Relaxed structures: P63/mmc Ti2AlN(0001) on P63/mmc Ti2InN(0001)

1 cell of Ti2AlN(0001) on 1 of Ti2InN(0001), with [1-210] along [11-20]; the film is strained by +3.0% and +3.0% in the plane and −1.5% along its normal. The learned potential PET-MAD placed the film on the substrate, for up to three pairs of terminations. DFT then relaxed up to 6 Å on each side of the interface, with the rest of the substrate held and the rest of the film rigid, and the same atoms of each slab alone.

The interface (2 Al, 2 In, 4 N and 8 Ti atoms), relaxed in r2SCAN+rVV10:
16
Lattice="3.0649 0 0 -1.5325 2.6543 0 0 0 38.4" pbc="T T F"
In -0.008 1.757 6.657
Ti 1.529 0.88 9.112
N 1.528 2.651 10.222
Ti -0.003 1.766 11.324
In 1.533 0.885 13.68
Ti -0.003 1.767 16.043
N 1.532 2.65 17.142
Ti 1.532 0.88 18.273
Ti -0.01 1.759 20.709
N 1.521 2.644 21.831
Ti 1.52 0.875 22.967
Al -0.008 1.757 25.167
Ti 1.523 0.87 27.351
N 1.522 2.64 28.471
Ti -0.008 1.755 29.614
Al 1.528 0.873 31.816

The slab of P63/mmc Ti2InN(0001) alone (2 In, 2 N and 4 Ti atoms), relaxed in r2SCAN+rVV10:
8
Lattice="3.0649 0 0 -1.5325 2.6543 0 0 0 25.6" pbc="T T F"
In -0.008 1.757 7.02
Ti 1.529 0.88 9.475
N 1.528 2.651 10.585
Ti -0.003 1.766 11.687
In 1.533 0.885 14.043
Ti -0.004 1.769 16.425
N 1.53 2.653 17.538
Ti 1.527 0.885 18.64

The strained slab of P63/mmc Ti2AlN(0001) alone (2 Al, 2 N and 4 Ti atoms), relaxed in r2SCAN+rVV10:
8
Lattice="3.0649 0 0 -1.5325 2.6543 0 0 0 25.6" pbc="T T F"
Ti 0.001 1.744 7.241
N 1.53 2.631 8.333
Ti 1.527 0.864 9.473
Al -0.002 1.747 11.682
Ti 1.53 0.86 13.866
N 1.529 2.63 14.986
Ti -0.001 1.745 16.129
Al 1.535 0.863 18.331

The interface (2 Al, 2 In, 4 N and 8 Ti atoms), relaxed in r2SCAN+rVV10:
16
Lattice="3.0649 0 0 -1.5325 2.6543 0 0 0 38.4" pbc="T T F"
In -0.008 1.757 6.794
Ti 1.529 0.88 9.249
N 1.528 2.651 10.359
Ti -0.003 1.766 11.461
In 1.533 0.885 13.817
Ti -0.016 1.778 16.19
N 3.056 0.005 17.291
Ti 1.527 0.888 18.429
Al -0.008 1.774 20.629
Ti 1.524 0.89 22.821
N 3.058 0.004 23.96
Ti -0.004 1.772 25.093
Al 1.529 0.887 27.294
Ti -0.002 1.772 29.502
N 3.061 0.002 30.602
Ti 1.534 0.887 31.708

The strained slab of P63/mmc Ti2AlN(0001) alone (2 Al, 2 N and 4 Ti atoms), relaxed in r2SCAN+rVV10:
8
Lattice="3.0649 0 0 -1.5325 2.6543 0 0 0 25.6" pbc="T T F"
Al -0.004 1.774 7.266
Ti 1.533 0.886 9.447
N 0.001 0.001 10.596
Ti 0.001 1.771 11.722
Al 1.534 0.886 13.918
Ti 0.004 1.771 16.125
N 0.001 0.002 17.225
Ti 1.539 0.886 18.331

The interface (2 Al, 2 In, 4 N and 8 Ti atoms), relaxed in r2SCAN+rVV10:
16
Lattice="3.0649 0 0 -1.5325 2.6543 0 0 0 38.4" pbc="T T F"
Ti 0.002 1.763 6.77
N 1.532 2.652 7.869
Ti 1.533 0.881 8.952
In 0 1.77 11.312
Ti 1.536 0.882 13.68
N -1.526 2.649 14.788
Ti 0.008 1.764 15.896
In 1.544 0.876 18.266
Ti -0.002 1.769 20.637
N -1.53 2.651 21.74
Ti 1.537 0.88 22.881
Al -0.002 1.769 25.087
Ti 1.529 0.882 27.271
N 1.528 2.652 28.391
Ti -0.002 1.767 29.534
Al 1.534 0.885 31.735

The slab of P63/mmc Ti2InN(0001) alone (2 In, 2 N and 4 Ti atoms), relaxed in r2SCAN+rVV10:
8
Lattice="3.0649 0 0 -1.5325 2.6543 0 0 0 25.6" pbc="T T F"
Ti 0.002 1.763 7.012
N 1.532 2.652 8.111
Ti 1.533 0.881 9.194
In 0 1.77 11.555
Ti 1.535 0.883 13.928
N 1.532 2.654 15.032
Ti -0.002 1.77 16.16
In 1.541 0.882 18.579
